Relaxed structures from a DFT study of NiP (Pbca)

They can include metastable forms and reference structures, such as a clean host or a free molecule. Learned potentials proposed many of the starting structures, and made any amorphous part.

A crystal (NiP), relaxed in rev-vdW-DF2:
{"group": "Pbca", "cell": {"a": 4.873, "b": 6.925, "c": 6.011}, "sites": [["Ni", "8c", 0.0153, 0.1001, 0.8066], ["P", "8c", 0.1751, 0.1156, 0.4423]]}

A crystal (NiP), relaxed in rev-vdW-DF2:
{"group": "Cmc2_1", "cell": {"a": 24.079, "b": 5.958, "c": 4.91}, "sites": [["Ni", "4a", 0, 0.0512, 0.8971], ["Ni", "8b", 0.0619, 0.4458, 0.9245], ["Ni", "8b", 0.1488, 0.056, 0.4113], ["Ni", "8b", 0.2059, 0.442, 0.3792], ["P", "4a", 0, 0.3124, 0.2339], ["P", "8b", 0.069, 0.1835, 0.5969], ["P", "8b", 0.1447, 0.3084, 0.0694], ["P", "8b", 0.2115, 0.1917, 0.7212]]}

A crystal (NiP), relaxed in rev-vdW-DF2:
{"group": "Pnma", "cell": {"a": 4.928, "b": 17.133, "c": 5.939}, "sites": [["Ni", "4c", 0.0002, 0.75, 0.698], ["Ni", "8d", 0.0162, 0.0402, 0.1931], ["Ni", "8d", 0.028, 0.1633, 0.6947], ["P", "4c", 0.1619, 0.75, 0.0623], ["P", "8d", 0.1741, 0.0468, 0.5589], ["P", "8d", 0.1978, 0.1532, 0.0658]]}
